Relaxed structures from a DFT study of the gas-phase addition MoO2Cl2 + HCl → MoO(OH)Cl3

They can include metastable forms and fragments. Learned potentials proposed many of the starting structures.

A free molecule (3 Cl, 1 H, 1 Mo and 2 O atoms, singlet), relaxed in ωB97X-D3(BJ):
7
pbc="F F F"
Mo 0.189 0.166 0.267
Cl -1.637 1.53 0.041
Cl 1.412 2.04 -0.181
Cl 1.798 -0.936 -0.937
O -0.929 -1.257 -0.098
H -1.32 -1.499 -0.949
O 0.487 -0.045 1.857
